Relaxed point defects in Sr3Lu4O9 (R32)

Each is one defect in a periodic cell, named by the atoms that it adds and removes. Nearby atoms may have rearranged, and its site needn't be the most stable one. Unless it was free, the lattice is the bulk crystal's, which may come from another functional.

Co in place of one Lu atom (CoLu15O36Sr12, charge -2, atomic moments summing to 2.1 μB), loosely relaxed in r2SCAN:
64
Lattice="-5.8652 -3.3863 8.2244 0 6.7726 8.2244 -5.8652 3.3863 -8.2244" pbc="T T T"
Sr -5.88 3.445 -7.251
Co -5.264 2.819 -4.226
O -4.137 3.688 -2.69
O -6.492 1.621 -2.545
O -7.184 4.854 -2.392
Sr -2.897 1.638 -1.978
Sr -8.875 1.678 -1.977
Sr -5.88 6.856 -1.969
Lu -5.924 3.406 -1.413
O -8.258 0.038 -0.041
O -4.696 2.107 -0.038
O -7.611 3.029 -0.022
O -1.781 2.989 -0.044
O -5.304 5.096 -0.047
O -7.568 7.184 0.026
O -2.406 -0.001 0.087
O -10.545 2.096 0.067
O -4.663 8.132 0.076
Lu -8.745 1.713 1.252
Lu -2.99 1.741 1.283
Lu -5.843 6.74 1.26
Sr -5.882 3.431 1.867
O -9.81 0.379 2.656
O -1.293 1.579 2.689
O -7.009 5.528 2.747
O -6.37 8.406 2.744
O -3.976 0.365 2.793
O -7.093 1.44 2.771
O -9.363 3.275 2.779
O -3.611 3.279 2.802
O -4.233 6.396 2.766
Lu -5.833 0.039 3.826
Lu -2.978 5.05 3.846
Lu -8.798 5.057 3.835
Lu -8.846 1.656 4.302
Lu -2.819 1.681 4.341
Lu -5.871 6.817 4.344
O -6.388 -1.576 5.414
O -1.317 5.455 5.434
O -9.929 6.308 5.414
O -7.081 1.246 5.545
O -7.141 5.445 5.53
O -4.202 0.413 5.558
O -9.316 3.399 5.578
O -3.43 3.454 5.551
O -4.146 6.303 5.592
Sr -5.857 3.375 6.163
Lu -5.887 -0.064 6.956
Lu -8.857 5.123 6.965
Lu -2.87 5.109 6.983
Sr -8.776 1.709 7.727
Sr -2.952 1.736 7.779
Sr -5.86 6.766 7.763
O -5.421 1.701 8.16
O -7.589 3.826 8.174
O -4.631 4.648 8.189
Lu -5.876 3.4 9.438
Sr -5.854 0.107 10.201
Sr -8.748 5.001 10.23
Sr -2.96 5.032 10.222
O -7.075 2.198 10.925
O -4.249 2.954 10.917
O -6.322 5.028 10.921
Lu -5.886 3.398 12.565

Co in place of one Lu atom (CoLu15O36Sr12, charge -1, atomic moments summing to 3 μB), loosely relaxed in r2SCAN:
64
Lattice="-5.8652 -3.3863 8.2244 0 6.7726 8.2244 -5.8652 3.3863 -8.2244" pbc="T T T"
Lu -5.862 3.386 -4.233
O -6.019 1.73 -2.571
O -4.333 4.063 -2.575
O -7.199 4.37 -2.571
Sr -8.6 1.799 -2.001
Sr -3.134 1.804 -2.006
Sr -5.859 6.558 -2.005
Co -5.857 3.389 -1.21
Sr -8.627 4.974 -0.374
Sr -3.102 4.996 -0.359
Sr -5.859 0.191 -0.349
O -2.43 0.053 -0.029
O -10.482 2.074 -0.028
O -4.547 2.274 0.006
O -7.491 2.795 0.012
O -5.567 5.084 0.004
O -4.689 8.022 -0.027
Lu -8.8 1.645 1.282
Lu -2.891 1.728 1.28
Lu -5.909 6.789 1.285
Sr -5.864 3.381 1.888
O -4.067 0.437 2.728
O -9.327 3.304 2.739
O -4.2 6.423 2.728
O -7.13 1.375 2.786
O -3.5 3.29 2.799
O -6.963 5.475 2.801
O -9.856 0.346 2.887
O -1.237 1.446 2.883
O -6.501 8.36 2.889
Lu -5.884 -0.011 3.83
Lu -8.795 5.105 3.835
Lu -2.911 5.063 3.832
Lu -8.803 1.737 4.359
Lu -2.957 1.655 4.36
Lu -5.816 6.763 4.36
O -4.253 0.313 5.481
O -9.303 3.526 5.49
O -4.012 6.294 5.478
O -6.474 -1.671 5.574
O -7.083 1.244 5.581
O -3.38 3.383 5.598
O -1.18 5.389 5.575
O -7.114 5.55 5.596
O -9.943 6.438 5.578
Sr -5.864 3.396 6.231
Lu -5.867 -0.008 6.959
Lu -8.801 5.088 6.965
Lu -2.921 5.079 6.963
O -5.246 1.717 8.179
O -7.615 3.691 8.183
O -4.721 4.755 8.186
O -7.548 -0.346 8.288
O -1.782 3.802 8.291
O -8.269 6.717 8.288
Lu -5.859 3.385 9.443
Sr -5.829 0.027 10.171
Sr -8.786 5.036 10.174
Sr -2.972 5.103 10.175
O -6.967 2.123 10.986
O -4.215 3.066 10.988
O -6.403 4.972 10.985
Lu -5.865 3.387 12.579
Sr -5.866 3.38 15.915

Co in place of one Lu atom (CoLu15O36Sr12, charge +1, atomic moments summing to 1 μB), loosely relaxed in r2SCAN:
64
Lattice="-5.8652 -3.3863 8.2244 0 6.7726 8.2244 -5.8652 3.3863 -8.2244" pbc="T T T"
Lu -5.864 3.392 -4.268
O -5.985 1.838 -2.477
O -4.469 4.054 -2.466
O -7.154 4.268 -2.482
Sr -8.682 1.735 -2.025
Sr -3.024 1.78 -2.029
Sr -5.885 6.64 -2.043
Co -5.868 3.39 -1.26
Sr -8.659 4.984 -0.358
Sr -5.86 0.168 -0.345
Sr -3.076 4.993 -0.344
O -2.487 0.1 -0.056
O -4.586 2.449 -0.129
O -7.291 2.749 -0.146
O -5.689 4.965 -0.125
O -4.707 7.946 -0.051
O -10.391 2.107 -0.05
Lu -8.756 1.626 1.285
Lu -2.901 1.754 1.28
Lu -5.94 6.771 1.284
Sr -5.865 3.38 1.922
O -4.108 0.474 2.696
O -9.259 3.315 2.699
O -4.225 6.35 2.692
O -7.134 1.424 2.82
O -3.534 3.266 2.821
O -6.929 5.467 2.821
O -9.854 0.383 2.901
O -1.271 1.424 2.894
O -6.462 8.346 2.904
Lu -5.904 -0.02 3.828
Lu -2.898 5.05 3.832
Lu -8.792 5.117 3.831
Lu -2.978 1.649 4.36
Lu -8.815 1.751 4.361
Lu -5.802 6.756 4.36
O -4.264 0.322 5.462
O -9.314 3.523 5.469
O -4.013 6.306 5.465
O -6.424 -1.688 5.598
O -7.167 1.176 5.611
O -3.319 3.35 5.628
O -1.198 5.421 5.583
O -7.111 5.612 5.621
O -9.96 6.4 5.581
Sr -5.868 3.379 6.237
Lu -5.858 -0.005 6.965
Lu -8.801 5.073 6.965
Lu -2.931 5.082 6.964
O -5.249 1.722 8.172
O -7.618 3.682 8.175
O -4.73 4.753 8.175
O -7.526 -0.359 8.315
O -1.791 3.808 8.306
O -8.272 6.702 8.305
Lu -5.865 3.385 9.441
Sr -5.79 0.048 10.169
Sr -8.798 4.984 10.162
Sr -3.009 5.117 10.162
O -6.965 2.107 10.981
O -4.207 3.071 10.98
O -6.431 4.969 10.99
Lu -5.862 3.381 12.567
Sr -5.862 3.383 15.906

Co in place of one Lu atom (CoLu15O36Sr12, charge +4, atomic moments summing to 3.7 μB), loosely relaxed in r2SCAN:
64
Lattice="-5.8652 -3.3863 8.2244 0 6.7726 8.2244 -5.8652 3.3863 -8.2244" pbc="T T T"
Lu -5.869 3.377 -4.272
O -5.963 1.833 -2.46
O -4.488 4.071 -2.449
O -7.15 4.236 -2.447
Sr -8.669 1.741 -2.051
Sr -3.032 1.78 -2.044
Sr -5.88 6.639 -2.037
Co -5.864 3.384 -1.245
Sr -5.849 0.178 -0.312
Sr -8.651 4.981 -0.319
Sr -3.087 5.016 -0.324
O -4.601 2.489 -0.158
O -7.275 2.737 -0.155
O -2.512 0.105 -0.066
O -10.378 2.135 -0.056
O -5.713 4.927 -0.15
O -4.681 7.924 -0.051
Lu -8.766 1.628 1.305
Lu -2.88 1.755 1.298
Lu -5.935 6.78 1.296
Sr -5.858 3.389 1.957
O -4.112 0.502 2.694
O -9.258 3.31 2.708
O -4.236 6.345 2.698
O -7.142 1.415 2.815
O -3.508 3.263 2.818
O -6.938 5.484 2.808
O -9.867 0.403 2.899
O -1.281 1.41 2.893
O -6.44 8.338 2.883
Lu -5.899 -0.004 3.841
Lu -2.913 5.044 3.848
Lu -8.778 5.107 3.845
Lu -2.97 1.65 4.366
Lu -8.813 1.745 4.362
Lu -5.81 6.761 4.361
O -4.275 0.344 5.472
O -9.282 3.519 5.489
O -4.022 6.273 5.461
O -6.4 -1.672 5.589
O -7.151 1.163 5.607
O -3.309 3.372 5.614
O -1.227 5.429 5.556
O -7.138 5.611 5.604
O -9.971 6.369 5.587
Sr -5.866 3.387 6.201
Lu -5.855 0.002 6.97
Lu -8.796 5.071 6.968
Lu -2.932 5.089 6.967
O -5.275 1.719 8.193
O -7.591 3.721 8.188
O -4.7 4.734 8.191
O -7.543 -0.372 8.28
O -1.758 3.824 8.274
O -8.293 6.72 8.287
Lu -5.854 3.393 9.451
Sr -5.793 0.036 10.192
Sr -8.811 5.005 10.197
Sr -2.993 5.135 10.195
O -6.966 2.145 10.992
O -4.22 3.07 10.999
O -6.405 4.968 10.994
Lu -5.859 3.392 12.566
Sr -5.852 3.386 15.947

Co in place of one Lu atom (CoLu15O36Sr12, charge +3, atomic moments summing to 1 μB), loosely relaxed in r2SCAN:
64
Lattice="-5.8652 -3.3863 8.2244 0 6.7726 8.2244 -5.8652 3.3863 -8.2244" pbc="T T T"
Lu -5.804 3.491 -4.317
O -4.544 4.112 -2.536
O -7.196 4.25 -2.511
Sr -2.939 1.729 -2.064
Sr -5.861 6.735 -2.057
Sr -8.716 1.765 -1.953
O -5.835 1.793 -1.899
Co -6.035 3.599 -1.26
O -5.042 2.086 -0.682
O -7.472 3.024 -0.077
O -1.886 3.04 -0.058
O -5.604 4.961 -0.134
O -2.456 0.12 -0.048
O -10.491 2.102 -0.034
O -4.639 7.944 -0.025
O -8.293 -0.001 0.07
Sr -5.886 -0.098 0.463
Lu -8.796 1.692 1.275
Lu -5.899 6.757 1.255
Lu -2.698 1.698 1.38
Sr -5.93 3.424 1.962
O -4.108 0.456 2.622
O -4.245 6.267 2.641
O -7.094 1.366 2.693
O -3.562 3.214 2.775
O -9.256 3.309 2.754
O -6.958 5.493 2.752
O -9.852 0.407 2.858
O -1.205 1.506 2.907
O -6.452 8.35 3.196
Lu -2.888 5.019 3.803
Lu -5.901 0.004 3.874
Lu -8.777 5.116 3.867
Lu -5.769 6.612 4.326
Lu -3.018 1.662 4.381
Lu -8.819 1.762 4.358
O -3.935 6.31 5.38
O -6.418 -1.635 5.504
O -4.297 0.367 5.481
O -9.301 3.507 5.524
O -7.126 5.494 5.507
O -7.137 1.226 5.559
O -3.276 3.374 5.6
O -1.153 5.464 5.581
O -9.955 6.431 5.576
Sr -5.848 3.401 6.241
Lu -2.917 5.137 6.95
Lu -5.923 -0.011 6.974
Lu -8.753 5.136 6.953
Sr -8.888 1.784 7.793
Sr -2.913 1.755 7.919
O -5.346 1.682 8.189
O -7.551 3.802 8.181
O -4.621 4.651 8.218
O -1.704 3.877 8.279
Lu -5.864 3.353 9.461
Sr -5.722 0.127 10.18
Sr -8.814 4.984 10.183
Sr -2.972 5.024 10.215
O -6.354 5.067 10.856
O -6.974 2.137 10.979
O -4.213 3.008 10.967
Lu -5.842 3.405 12.543
Sr -5.816 3.329 15.883
